Relaxed structures from a DFT study of an adlayer of CHC on Mo(111)

They can include metastable forms and reference structures, such as a clean host or a free molecule. Learned potentials proposed many of the starting structures, and made any amorphous part.

A slab (C2HMo84), relaxed in rev-vdW-DF2 with the first 42 atoms held:
87
Lattice="11.7814 0 0 -5.8907 10.203 0 0 0 27.5" pbc="T T F"
Mo 9.257 0.486 6
Mo 1.683 1.943 6
Mo 5.891 3.401 6
Mo -1.683 4.859 6
Mo 2.525 6.316 6
Mo 6.732 7.774 6
Mo -0.841 9.231 6
Mo 6.732 0.972 6.909
Mo -0.841 2.429 6.909
Mo 3.366 3.887 6.909
Mo 7.574 5.344 6.909
Mo 0 6.802 6.909
Mo 4.208 8.26 6.909
Mo -3.366 9.717 6.909
Mo 0 0 7.818
Mo 4.208 1.458 7.818
Mo 8.415 2.915 7.818
Mo 0.842 4.373 7.818
Mo 5.049 5.83 7.818
Mo -2.525 7.288 7.818
Mo 1.683 8.745 7.818
Mo 9.257 0.486 8.727
Mo 1.683 1.943 8.727
Mo 5.891 3.401 8.727
Mo -1.683 4.859 8.727
Mo 2.525 6.316 8.727
Mo 6.732 7.774 8.727
Mo -0.841 9.231 8.727
Mo 6.732 0.972 9.636
Mo -0.841 2.429 9.636
Mo 3.366 3.887 9.636
Mo 7.574 5.344 9.636
Mo 0 6.802 9.636
Mo 4.208 8.26 9.636
Mo -3.366 9.717 9.636
Mo 0 0 10.545
Mo 4.208 1.458 10.545
Mo 8.415 2.915 10.545
Mo 0.842 4.373 10.545
Mo 5.049 5.83 10.545
Mo -2.525 7.288 10.545
Mo 1.683 8.745 10.545
Mo 9.252 0.488 11.467
Mo 1.681 1.944 11.454
Mo 5.886 3.397 11.463
Mo -1.673 4.853 11.467
Mo 2.525 6.312 11.469
Mo 6.736 7.777 11.463
Mo -0.841 9.237 11.468
Mo 6.737 0.965 12.407
Mo -0.841 2.419 12.406
Mo 3.359 3.883 12.403
Mo 7.575 5.338 12.391
Mo -0.002 6.797 12.401
Mo 4.202 8.25 12.392
Mo -3.363 9.714 12.394
Mo 4.189 1.465 13.307
Mo 8.408 2.913 13.294
Mo 0.846 4.36 13.305
Mo 5.056 5.839 13.285
Mo -2.52 7.282 13.286
Mo 1.676 8.743 13.297
Mo 5.875 10.199 13.289
Mo 9.254 0.469 14.279
Mo 1.675 1.886 14.256
Mo 5.899 3.376 14.265
Mo -1.68 4.861 14.275
Mo 2.504 6.33 14.277
Mo 6.717 7.776 14.272
Mo -0.824 9.242 14.282
Mo 6.731 0.954 15.041
Mo 7.575 5.338 15.007
Mo -0.015 6.808 15.036
Mo 4.205 8.25 15.027
Mo -3.342 9.637 15.015
Mo -0.935 2.443 15.068
Mo 3.443 3.998 15.061
Mo 4.093 1.476 15.778
Mo 8.382 2.935 15.766
Mo 0.84 4.291 15.784
Mo 5.09 5.871 15.77
Mo -2.525 7.27 15.755
Mo 1.684 8.735 15.757
Mo -5.86 10.184 15.764
C 2.256 2.634 16.222
C 0.919 2.1 16.387
H 0.777 1.408 17.28

A slab (C2HMo84), relaxed in rev-vdW-DF2 with the first 42 atoms held:
87
Lattice="11.7814 0 0 -5.8907 10.203 0 0 0 27.5" pbc="T T F"
Mo 9.257 0.486 6
Mo 1.683 1.943 6
Mo 5.891 3.401 6
Mo -1.683 4.859 6
Mo 2.525 6.316 6
Mo 6.732 7.774 6
Mo -0.841 9.231 6
Mo 6.732 0.972 6.909
Mo -0.841 2.429 6.909
Mo 3.366 3.887 6.909
Mo 7.574 5.344 6.909
Mo 0 6.802 6.909
Mo 4.208 8.26 6.909
Mo -3.366 9.717 6.909
Mo 0 0 7.818
Mo 4.208 1.458 7.818
Mo 8.415 2.915 7.818
Mo 0.842 4.373 7.818
Mo 5.049 5.83 7.818
Mo -2.525 7.288 7.818
Mo 1.683 8.745 7.818
Mo 9.257 0.486 8.727
Mo 1.683 1.943 8.727
Mo 5.891 3.401 8.727
Mo -1.683 4.859 8.727
Mo 2.525 6.316 8.727
Mo 6.732 7.774 8.727
Mo -0.841 9.231 8.727
Mo 6.732 0.972 9.636
Mo -0.841 2.429 9.636
Mo 3.366 3.887 9.636
Mo 7.574 5.344 9.636
Mo 0 6.802 9.636
Mo 4.208 8.26 9.636
Mo -3.366 9.717 9.636
Mo 0 0 10.545
Mo 4.208 1.458 10.545
Mo 8.415 2.915 10.545
Mo 0.842 4.373 10.545
Mo 5.049 5.83 10.545
Mo -2.525 7.288 10.545
Mo 1.683 8.745 10.545
Mo 9.26 0.484 11.467
Mo 1.682 1.945 11.451
Mo 5.88 3.397 11.465
Mo -1.682 4.855 11.461
Mo 2.528 6.316 11.465
Mo 6.732 7.78 11.465
Mo -0.845 9.235 11.471
Mo 6.731 0.967 12.402
Mo -0.845 2.423 12.392
Mo 3.359 3.881 12.408
Mo 7.568 5.34 12.39
Mo -0.005 6.808 12.392
Mo 4.202 8.255 12.406
Mo -3.362 9.72 12.404
Mo 0.013 0.006 13.305
Mo 4.189 1.456 13.305
Mo 8.399 2.909 13.284
Mo 0.841 4.38 13.29
Mo 5.042 5.833 13.291
Mo -2.525 7.27 13.287
Mo 1.681 8.747 13.3
Mo 9.249 0.463 14.279
Mo 1.631 1.973 14.254
Mo 5.884 3.393 14.273
Mo -1.679 4.862 14.268
Mo 2.504 6.318 14.273
Mo 6.699 7.773 14.268
Mo -0.821 9.233 14.286
Mo 6.735 0.969 15.037
Mo -0.931 2.44 15.016
Mo 7.562 5.338 15.006
Mo -0.014 6.802 15.024
Mo 4.191 8.259 15.04
Mo 3.42 3.949 15.071
Mo -3.312 9.586 15.06
Mo 0.061 0.083 15.779
Mo 4.135 1.494 15.787
Mo 8.383 2.918 15.755
Mo 0.799 4.338 15.766
Mo 5.069 5.841 15.762
Mo -2.52 7.224 15.771
Mo 1.675 8.74 15.758
C 1.983 1.089 16.22
C 2.187 2.512 16.385
H 1.649 2.978 17.276

A slab (C6H3Mo84), relaxed in rev-vdW-DF2 with the first 42 atoms held:
93
Lattice="11.7814 0 0 -5.8907 10.203 0 0 0 27.5" pbc="T T F"
Mo 9.257 0.486 6
Mo 1.683 1.943 6
Mo 5.891 3.401 6
Mo -1.683 4.859 6
Mo 2.525 6.316 6
Mo 6.732 7.774 6
Mo -0.841 9.231 6
Mo 6.732 0.972 6.909
Mo -0.841 2.429 6.909
Mo 3.366 3.887 6.909
Mo 7.574 5.344 6.909
Mo 0 6.802 6.909
Mo 4.208 8.26 6.909
Mo -3.366 9.717 6.909
Mo 0 0 7.818
Mo 4.208 1.458 7.818
Mo 8.415 2.915 7.818
Mo 0.842 4.373 7.818
Mo 5.049 5.83 7.818
Mo -2.525 7.288 7.818
Mo 1.683 8.745 7.818
Mo 9.257 0.486 8.727
Mo 1.683 1.943 8.727
Mo 5.891 3.401 8.727
Mo -1.683 4.859 8.727
Mo 2.525 6.316 8.727
Mo 6.732 7.774 8.727
Mo -0.841 9.231 8.727
Mo 6.732 0.972 9.636
Mo -0.841 2.429 9.636
Mo 3.366 3.887 9.636
Mo 7.574 5.344 9.636
Mo 0 6.802 9.636
Mo 4.208 8.26 9.636
Mo -3.366 9.717 9.636
Mo 0 0 10.545
Mo 4.208 1.458 10.545
Mo 8.415 2.915 10.545
Mo 0.842 4.373 10.545
Mo 5.049 5.83 10.545
Mo -2.525 7.288 10.545
Mo 1.683 8.745 10.545
Mo 9.25 0.48 11.476
Mo 1.685 1.945 11.454
Mo 5.893 3.391 11.467
Mo -1.674 4.855 11.467
Mo 2.527 6.319 11.457
Mo 6.722 7.775 11.459
Mo -0.842 9.23 11.453
Mo 6.733 0.959 12.404
Mo -0.839 2.411 12.402
Mo 3.361 3.884 12.396
Mo 7.578 5.326 12.374
Mo 0.009 6.801 12.391
Mo 4.2 8.243 12.406
Mo -3.363 9.709 12.395
Mo 4.21 1.457 13.307
Mo 8.427 2.917 13.297
Mo 0.849 4.368 13.315
Mo 5.065 5.838 13.299
Mo -2.559 7.277 13.292
Mo 1.669 8.746 13.329
Mo 5.878 10.197 13.302
Mo 1.69 1.889 14.229
Mo 2.551 6.287 14.225
Mo 6.709 7.74 14.248
Mo -0.839 9.187 14.213
Mo 9.262 0.452 14.263
Mo 5.909 3.386 14.252
Mo -1.685 4.837 14.25
Mo 7.58 5.303 15.014
Mo -0.134 6.746 15.046
Mo -3.425 9.636 15.045
Mo 6.823 1.066 15.083
Mo -0.92 2.441 15.062
Mo 3.491 3.908 15.053
Mo 4.243 8.31 15.081
Mo 0.039 0.004 15.805
Mo 4.149 1.355 15.821
Mo 8.443 2.957 15.82
Mo 0.947 4.334 15.839
Mo 5.053 5.828 15.805
Mo -2.553 7.252 15.816
Mo 1.597 8.658 15.855
C 2.318 2.571 16.219
C 1.619 6.42 16.204
C -0.255 9.898 16.199
C 0.939 2.159 16.381
C 2.958 6.946 16.392
C -1.589 9.365 16.4
H 0.746 1.481 17.276
H 3.512 6.538 17.292
H -1.709 8.668 17.293

A slab (C6H3Mo84), relaxed in rev-vdW-DF2 with the first 42 atoms held:
93
Lattice="11.7814 0 0 -5.8907 10.203 0 0 0 27.5" pbc="T T F"
Mo 9.257 0.486 6
Mo 1.683 1.943 6
Mo 5.891 3.401 6
Mo -1.683 4.859 6
Mo 2.525 6.316 6
Mo 6.732 7.774 6
Mo -0.841 9.231 6
Mo 6.732 0.972 6.909
Mo -0.841 2.429 6.909
Mo 3.366 3.887 6.909
Mo 7.574 5.344 6.909
Mo 0 6.802 6.909
Mo 4.208 8.26 6.909
Mo -3.366 9.717 6.909
Mo 0 0 7.818
Mo 4.208 1.458 7.818
Mo 8.415 2.915 7.818
Mo 0.842 4.373 7.818
Mo 5.049 5.83 7.818
Mo -2.525 7.288 7.818
Mo 1.683 8.745 7.818
Mo 9.257 0.486 8.727
Mo 1.683 1.943 8.727
Mo 5.891 3.401 8.727
Mo -1.683 4.859 8.727
Mo 2.525 6.316 8.727
Mo 6.732 7.774 8.727
Mo -0.841 9.231 8.727
Mo 6.732 0.972 9.636
Mo -0.841 2.429 9.636
Mo 3.366 3.887 9.636
Mo 7.574 5.344 9.636
Mo 0 6.802 9.636
Mo 4.208 8.26 9.636
Mo -3.366 9.717 9.636
Mo 0 0 10.545
Mo 4.208 1.458 10.545
Mo 8.415 2.915 10.545
Mo 0.842 4.373 10.545
Mo 5.049 5.83 10.545
Mo -2.525 7.288 10.545
Mo 1.683 8.745 10.545
Mo 9.257 0.49 11.445
Mo 5.888 3.402 11.446
Mo -0.841 9.229 11.445
Mo 1.673 1.941 11.475
Mo -1.681 4.866 11.47
Mo 2.532 6.312 11.472
Mo 6.734 7.776 11.481
Mo 6.733 0.968 12.351
Mo -0.84 2.427 12.4
Mo 3.363 3.88 12.401
Mo 7.561 5.343 12.404
Mo -0.001 6.801 12.403
Mo 4.214 8.266 12.405
Mo -3.365 9.704 12.405
Mo 11.756 0.006 13.315
Mo 4.183 1.439 13.298
Mo 8.411 2.936 13.302
Mo 0.836 4.373 13.302
Mo 5.051 5.806 13.314
Mo -2.509 7.299 13.315
Mo 1.703 8.734 13.298
Mo 9.232 0.512 14.21
Mo 5.879 3.363 14.209
Mo -0.815 9.235 14.212
Mo 1.703 1.939 14.257
Mo -1.704 4.841 14.254
Mo 2.511 6.338 14.258
Mo 6.729 7.77 14.263
Mo 6.728 0.967 14.945
Mo -0.791 2.486 15.074
Mo 3.281 3.903 15.071
Mo 7.628 5.422 15.081
Mo 0.02 6.72 15.075
Mo 4.24 8.167 15.081
Mo -3.473 9.726 15.083
Mo 11.647 0.048 15.805
Mo 4.309 1.361 15.838
Mo 8.274 2.862 15.842
Mo 0.832 4.377 15.812
Mo 5.068 5.692 15.802
Mo -2.427 7.371 15.806
Mo 1.701 8.884 15.841
C 6.473 4.008 16.236
C -1.67 9.434 16.236
C 3.591 9.87 16.24
C 9.703 1.102 16.381
C 5.12 3.48 16.381
C -0.543 8.519 16.381
H 9.172 1.56 17.29
H 4.993 2.791 17.29
H 0.124 8.751 17.286

A slab (C6H3Mo84), relaxed in rev-vdW-DF2 with the first 42 atoms held:
93
Lattice="11.7814 0 0 -5.8907 10.203 0 0 0 27.5" pbc="T T F"
Mo 9.257 0.486 6
Mo 1.683 1.943 6
Mo 5.891 3.401 6
Mo -1.683 4.859 6
Mo 2.525 6.316 6
Mo 6.732 7.774 6
Mo -0.841 9.231 6
Mo 6.732 0.972 6.909
Mo -0.841 2.429 6.909
Mo 3.366 3.887 6.909
Mo 7.574 5.344 6.909
Mo 0 6.802 6.909
Mo 4.208 8.26 6.909
Mo -3.366 9.717 6.909
Mo 0 0 7.818
Mo 4.208 1.458 7.818
Mo 8.415 2.915 7.818
Mo 0.842 4.373 7.818
Mo 5.049 5.83 7.818
Mo -2.525 7.288 7.818
Mo 1.683 8.745 7.818
Mo 9.257 0.486 8.727
Mo 1.683 1.943 8.727
Mo 5.891 3.401 8.727
Mo -1.683 4.859 8.727
Mo 2.525 6.316 8.727
Mo 6.732 7.774 8.727
Mo -0.841 9.231 8.727
Mo 6.732 0.972 9.636
Mo -0.841 2.429 9.636
Mo 3.366 3.887 9.636
Mo 7.574 5.344 9.636
Mo 0 6.802 9.636
Mo 4.208 8.26 9.636
Mo -3.366 9.717 9.636
Mo 0 0 10.545
Mo 4.208 1.458 10.545
Mo 8.415 2.915 10.545
Mo 0.842 4.373 10.545
Mo 5.049 5.83 10.545
Mo -2.525 7.288 10.545
Mo 1.683 8.745 10.545
Mo 9.256 0.487 11.454
Mo 1.68 1.94 11.47
Mo 5.899 3.397 11.452
Mo -1.682 4.857 11.47
Mo 2.53 6.314 11.468
Mo 6.732 7.775 11.457
Mo -0.85 9.229 11.466
Mo 6.739 0.961 12.395
Mo -0.839 2.421 12.409
Mo 3.369 3.869 12.398
Mo 7.566 5.343 12.394
Mo 0 6.785 12.385
Mo 4.213 8.255 12.399
Mo -3.376 9.706 12.393
Mo 11.772 0.008 13.311
Mo 4.207 1.458 13.299
Mo 8.423 2.913 13.311
Mo 0.852 4.378 13.3
Mo 5.047 5.81 13.305
Mo -2.534 7.308 13.314
Mo 1.665 8.732 13.303
Mo 9.28 0.437 14.224
Mo 5.899 3.355 14.229
Mo 2.521 6.304 14.245
Mo 6.713 7.752 14.224
Mo 1.692 1.92 14.252
Mo -1.669 4.851 14.252
Mo -0.845 9.19 14.256
Mo 6.68 0.89 15.043
Mo 0.007 6.763 15.026
Mo -0.749 2.522 15.093
Mo 3.296 3.896 15.061
Mo 7.69 5.371 15.055
Mo 4.126 8.189 15.069
Mo -3.305 9.801 15.078
Mo 4.273 1.466 15.813
Mo 8.365 2.819 15.822
Mo 0.871 4.421 15.816
Mo 5.121 5.733 15.82
Mo -2.637 7.332 15.816
Mo 1.693 8.712 15.817
Mo 5.82 10.131 15.823
C 9.834 1.16 16.208
C 6.534 4.005 16.226
C -4.528 8.485 16.229
C 8.505 0.619 16.398
C 5.159 3.585 16.394
C 5.941 7.89 16.395
H 4.971 2.905 17.291
H 5.83 7.204 17.3
H 2.498 10.114 17.287

A slab (C6H3Mo84), relaxed in rev-vdW-DF2 with the first 42 atoms held:
93
Lattice="11.7814 0 0 -5.8907 10.203 0 0 0 27.5" pbc="T T F"
Mo 9.257 0.486 6
Mo 1.683 1.943 6
Mo 5.891 3.401 6
Mo -1.683 4.859 6
Mo 2.525 6.316 6
Mo 6.732 7.774 6
Mo -0.841 9.231 6
Mo 6.732 0.972 6.909
Mo -0.841 2.429 6.909
Mo 3.366 3.887 6.909
Mo 7.574 5.344 6.909
Mo 0 6.802 6.909
Mo 4.208 8.26 6.909
Mo -3.366 9.717 6.909
Mo 0 0 7.818
Mo 4.208 1.458 7.818
Mo 8.415 2.915 7.818
Mo 0.842 4.373 7.818
Mo 5.049 5.83 7.818
Mo -2.525 7.288 7.818
Mo 1.683 8.745 7.818
Mo 9.257 0.486 8.727
Mo 1.683 1.943 8.727
Mo 5.891 3.401 8.727
Mo -1.683 4.859 8.727
Mo 2.525 6.316 8.727
Mo 6.732 7.774 8.727
Mo -0.841 9.231 8.727
Mo 6.732 0.972 9.636
Mo -0.841 2.429 9.636
Mo 3.366 3.887 9.636
Mo 7.574 5.344 9.636
Mo 0 6.802 9.636
Mo 4.208 8.26 9.636
Mo -3.366 9.717 9.636
Mo 0 0 10.545
Mo 4.208 1.458 10.545
Mo 8.415 2.915 10.545
Mo 0.842 4.373 10.545
Mo 5.049 5.83 10.545
Mo -2.525 7.288 10.545
Mo 1.683 8.745 10.545
Mo 6.732 7.768 11.449
Mo 9.269 0.48 11.452
Mo 1.679 1.942 11.468
Mo 5.889 3.398 11.466
Mo -1.684 4.859 11.461
Mo 2.51 6.317 11.467
Mo -0.837 9.228 11.474
Mo 6.733 0.965 12.392
Mo -0.848 2.428 12.401
Mo 3.36 3.87 12.382
Mo 7.577 5.339 12.403
Mo -0.008 6.791 12.403
Mo 4.215 8.248 12.39
Mo -3.359 9.706 12.401
Mo 4.199 1.465 13.295
Mo 8.404 2.898 13.298
Mo 0.817 4.382 13.321
Mo 5.026 5.816 13.3
Mo -2.533 7.293 13.308
Mo 1.701 8.769 13.31
Mo -5.866 10.191 13.309
Mo 9.289 0.466 14.226
Mo 1.682 1.94 14.249
Mo 5.878 3.394 14.235
Mo -1.703 4.829 14.238
Mo 6.755 7.72 14.219
Mo 2.517 6.269 14.26
Mo -0.833 9.198 14.257
Mo 3.358 3.848 15.026
Mo 4.161 8.184 15.036
Mo 6.612 1 15.061
Mo -0.75 2.414 15.07
Mo 7.493 5.276 15.069
Mo 0.073 6.889 15.077
Mo -3.281 9.803 15.081
Mo 4.191 1.509 15.821
Mo 8.492 2.826 15.812
Mo 0.704 4.396 15.819
Mo 5.044 5.789 15.812
Mo -2.593 7.225 15.821
Mo 1.804 8.848 15.818
Mo 5.887 10.053 15.819
C 8.387 0.68 16.238
C -1.145 5.577 16.234
C -4.446 8.4 16.216
C 9.79 1.048 16.398
C -2.474 5.002 16.389
C 5.993 7.88 16.399
H 10.293 0.603 17.314
H 9.196 4.298 17.28
H 5.859 7.198 17.302

A slab (C12H6Mo84), relaxed in rev-vdW-DF2 with the first 42 atoms held:
102
Lattice="11.7814 0 0 -5.8907 10.203 0 0 0 27.5" pbc="T T F"
Mo 9.257 0.486 6
Mo 1.683 1.943 6
Mo 5.891 3.401 6
Mo -1.683 4.859 6
Mo 2.525 6.316 6
Mo 6.732 7.774 6
Mo -0.841 9.231 6
Mo 6.732 0.972 6.909
Mo -0.841 2.429 6.909
Mo 3.366 3.887 6.909
Mo 7.574 5.344 6.909
Mo 0 6.802 6.909
Mo 4.208 8.26 6.909
Mo -3.366 9.717 6.909
Mo 0 0 7.818
Mo 4.208 1.458 7.818
Mo 8.415 2.915 7.818
Mo 0.842 4.373 7.818
Mo 5.049 5.83 7.818
Mo -2.525 7.288 7.818
Mo 1.683 8.745 7.818
Mo 9.257 0.486 8.727
Mo 1.683 1.943 8.727
Mo 5.891 3.401 8.727
Mo -1.683 4.859 8.727
Mo 2.525 6.316 8.727
Mo 6.732 7.774 8.727
Mo -0.841 9.231 8.727
Mo 6.732 0.972 9.636
Mo -0.841 2.429 9.636
Mo 3.366 3.887 9.636
Mo 7.574 5.344 9.636
Mo 0 6.802 9.636
Mo 4.208 8.26 9.636
Mo -3.366 9.717 9.636
Mo 0 0 10.545
Mo 4.208 1.458 10.545
Mo 8.415 2.915 10.545
Mo 0.842 4.373 10.545
Mo 5.049 5.83 10.545
Mo -2.525 7.288 10.545
Mo 1.683 8.745 10.545
Mo 9.26 0.479 11.465
Mo 1.677 1.94 11.459
Mo 5.886 3.395 11.461
Mo -1.682 4.856 11.468
Mo 2.524 6.315 11.463
Mo 6.742 7.761 11.455
Mo -0.829 9.227 11.475
Mo 6.739 0.972 12.393
Mo -0.847 2.418 12.4
Mo 3.355 3.873 12.388
Mo 7.58 5.328 12.391
Mo 0.011 6.778 12.404
Mo 4.205 8.256 12.391
Mo -3.371 9.711 12.376
Mo 4.173 1.463 13.298
Mo 8.391 2.91 13.308
Mo 0.827 4.367 13.302
Mo 5.051 5.83 13.295
Mo -2.507 7.301 13.302
Mo 1.693 8.754 13.324
Mo -5.881 10.186 13.294
Mo 9.283 0.479 14.223
Mo 1.641 1.925 14.223
Mo 5.884 3.353 14.222
Mo -1.666 4.792 14.238
Mo 2.544 6.258 14.228
Mo 6.756 7.725 14.213
Mo -0.818 9.196 14.257
Mo -3.268 9.739 15.038
Mo 6.611 0.921 15.05
Mo -0.867 2.389 15.075
Mo 3.385 3.884 15.062
Mo 7.617 5.346 15.057
Mo 0.023 6.878 15.092
Mo 4.26 8.276 15.059
Mo 4.087 1.452 15.857
Mo 8.348 2.836 15.905
Mo 0.798 4.341 15.887
Mo 5.044 5.778 15.884
Mo -2.548 7.229 15.857
Mo 1.836 8.737 15.898
Mo -5.809 10.088 15.878
C 8.327 0.616 16.237
C 6.477 4.034 16.249
C -4.387 8.401 16.242
C 2.186 2.643 16.268
C -1.106 5.521 16.252
C 3.164 6.926 16.268
C 1.794 6.529 16.434
C 6.037 7.945 16.445
C 9.674 1.127 16.462
C 0.863 2.12 16.461
C 5.13 3.619 16.473
C -2.443 5.029 16.451
H 1.566 5.899 17.347
H 10.171 0.799 17.41
H 0.7 1.512 17.401
H 4.917 2.988 17.382
H 9.157 4.386 17.363
H 5.817 7.359 17.382

A slab (C12H6Mo84), relaxed in rev-vdW-DF2 with the first 42 atoms held:
102
Lattice="11.7814 0 0 -5.8907 10.203 0 0 0 27.5" pbc="T T F"
Mo 9.257 0.486 6
Mo 1.683 1.943 6
Mo 5.891 3.401 6
Mo -1.683 4.859 6
Mo 2.525 6.316 6
Mo 6.732 7.774 6
Mo -0.841 9.231 6
Mo 6.732 0.972 6.909
Mo -0.841 2.429 6.909
Mo 3.366 3.887 6.909
Mo 7.574 5.344 6.909
Mo 0 6.802 6.909
Mo 4.208 8.26 6.909
Mo -3.366 9.717 6.909
Mo 0 0 7.818
Mo 4.208 1.458 7.818
Mo 8.415 2.915 7.818
Mo 0.842 4.373 7.818
Mo 5.049 5.83 7.818
Mo -2.525 7.288 7.818
Mo 1.683 8.745 7.818
Mo 9.257 0.486 8.727
Mo 1.683 1.943 8.727
Mo 5.891 3.401 8.727
Mo -1.683 4.859 8.727
Mo 2.525 6.316 8.727
Mo 6.732 7.774 8.727
Mo -0.841 9.231 8.727
Mo 6.732 0.972 9.636
Mo -0.841 2.429 9.636
Mo 3.366 3.887 9.636
Mo 7.574 5.344 9.636
Mo 0 6.802 9.636
Mo 4.208 8.26 9.636
Mo -3.366 9.717 9.636
Mo 0 0 10.545
Mo 4.208 1.458 10.545
Mo 8.415 2.915 10.545
Mo 0.842 4.373 10.545
Mo 5.049 5.83 10.545
Mo -2.525 7.288 10.545
Mo 1.683 8.745 10.545
Mo 9.261 0.483 11.458
Mo 1.685 1.937 11.466
Mo 5.89 3.398 11.457
Mo -1.685 4.858 11.464
Mo 2.527 6.306 11.466
Mo 6.736 7.776 11.468
Mo -0.837 9.222 11.47
Mo 6.749 0.958 12.387
Mo -0.847 2.423 12.392
Mo 3.371 3.87 12.394
Mo 7.571 5.34 12.397
Mo -0.001 6.772 12.397
Mo 4.206 8.25 12.39
Mo -3.369 9.716 12.393
Mo -0.002 0.017 13.313
Mo 4.224 1.455 13.29
Mo 8.389 2.908 13.301
Mo 0.83 4.366 13.313
Mo 5.038 5.82 13.301
Mo -2.514 7.313 13.315
Mo 1.676 8.732 13.299
Mo 9.275 0.45 14.21
Mo 1.703 1.908 14.223
Mo 5.898 3.358 14.217
Mo -1.697 4.812 14.213
Mo 2.533 6.259 14.224
Mo 6.735 7.751 14.246
Mo -0.81 9.192 14.239
Mo 3.374 3.841 15.047
Mo 4.224 8.257 15.048
Mo 6.657 0.896 15.055
Mo -0.873 2.459 15.079
Mo 7.592 5.359 15.07
Mo 0.016 6.87 15.1
Mo -3.22 9.758 15.06
Mo 0.025 0.053 15.921
Mo 4.29 1.4 15.864
Mo 8.352 2.827 15.892
Mo 0.789 4.336 15.898
Mo 5.022 5.77 15.887
Mo -2.564 7.234 15.863
Mo 1.781 8.662 15.875
C 9.76 1.11 16.23
C -1.131 5.519 16.238
C -4.438 8.538 16.229
C 0.837 2.076 16.256
C 6.447 4.037 16.251
C 3.158 6.879 16.273
C 8.425 0.599 16.413
C -2.458 5.017 16.447
C 6 8.061 16.444
C 2.135 2.64 16.469
C 5.102 3.595 16.458
C 1.782 6.502 16.466
H 2.681 2.308 17.395
H 4.918 2.947 17.374
H 9.147 4.375 17.363
H 1.551 5.911 17.397
H 5.798 7.451 17.366
H 2.381 10.167 17.352

A slab (C12H6Mo84), relaxed in rev-vdW-DF2 with the first 42 atoms held:
102
Lattice="11.7814 0 0 -5.8907 10.203 0 0 0 27.5" pbc="T T F"
Mo 9.257 0.486 6
Mo 1.683 1.943 6
Mo 5.891 3.401 6
Mo -1.683 4.859 6
Mo 2.525 6.316 6
Mo 6.732 7.774 6
Mo -0.841 9.231 6
Mo 6.732 0.972 6.909
Mo -0.841 2.429 6.909
Mo 3.366 3.887 6.909
Mo 7.574 5.344 6.909
Mo 0 6.802 6.909
Mo 4.208 8.26 6.909
Mo -3.366 9.717 6.909
Mo 0 0 7.818
Mo 4.208 1.458 7.818
Mo 8.415 2.915 7.818
Mo 0.842 4.373 7.818
Mo 5.049 5.83 7.818
Mo -2.525 7.288 7.818
Mo 1.683 8.745 7.818
Mo 9.257 0.486 8.727
Mo 1.683 1.943 8.727
Mo 5.891 3.401 8.727
Mo -1.683 4.859 8.727
Mo 2.525 6.316 8.727
Mo 6.732 7.774 8.727
Mo -0.841 9.231 8.727
Mo 6.732 0.972 9.636
Mo -0.841 2.429 9.636
Mo 3.366 3.887 9.636
Mo 7.574 5.344 9.636
Mo 0 6.802 9.636
Mo 4.208 8.26 9.636
Mo -3.366 9.717 9.636
Mo 0 0 10.545
Mo 4.208 1.458 10.545
Mo 8.415 2.915 10.545
Mo 0.842 4.373 10.545
Mo 5.049 5.83 10.545
Mo -2.525 7.288 10.545
Mo 1.683 8.745 10.545
Mo 9.265 0.479 11.46
Mo 1.688 1.94 11.475
Mo 5.889 3.399 11.458
Mo -1.685 4.854 11.463
Mo 2.524 6.311 11.461
Mo 6.733 7.775 11.463
Mo -0.838 9.225 11.459
Mo 6.727 0.967 12.388
Mo -0.852 2.425 12.384
Mo 3.372 3.876 12.404
Mo 7.563 5.332 12.393
Mo -0.003 6.787 12.39
Mo 4.216 8.248 12.391
Mo -3.362 9.694 12.397
Mo 0.013 0.02 13.309
Mo 4.201 1.448 13.304
Mo 8.402 2.911 13.295
Mo 0.826 4.38 13.305
Mo 5.033 5.828 13.304
Mo -2.527 7.286 13.298
Mo 1.687 8.739 13.297
Mo 9.263 0.454 14.221
Mo 5.893 3.381 14.211
Mo -1.711 4.831 14.23
Mo 2.541 6.263 14.233
Mo 6.751 7.721 14.224
Mo -0.826 9.185 14.215
Mo 1.702 1.917 14.252
Mo 6.758 0.973 15.062
Mo -0.738 2.462 15.05
Mo 3.293 3.815 15.064
Mo 7.573 5.349 15.071
Mo 0.032 6.804 15.057
Mo 4.252 8.264 15.057
Mo -3.35 9.793 15.099
Mo 4.313 1.371 15.873
Mo 8.406 2.868 15.886
Mo 0.766 4.375 15.857
Mo 5.014 5.744 15.895
Mo -2.551 7.257 15.887
Mo 1.685 8.692 15.885
Mo 5.857 10.146 15.858
C 9.871 1.189 16.227
C 6.412 4.024 16.243
C -4.483 8.44 16.249
C -1.146 5.556 16.269
C 3.125 6.949 16.259
C -0.201 9.792 16.271
C 8.534 0.696 16.448
C 5.072 3.511 16.413
C -1.573 9.399 16.446
C -2.472 5.056 16.462
C 1.778 6.533 16.473
C 5.975 7.931 16.451
H 4.921 2.861 17.343
H 8.339 0.091 17.378
H 9.11 4.452 17.396
H 1.557 5.898 17.379
H 5.791 7.295 17.369
H -1.806 8.789 17.371
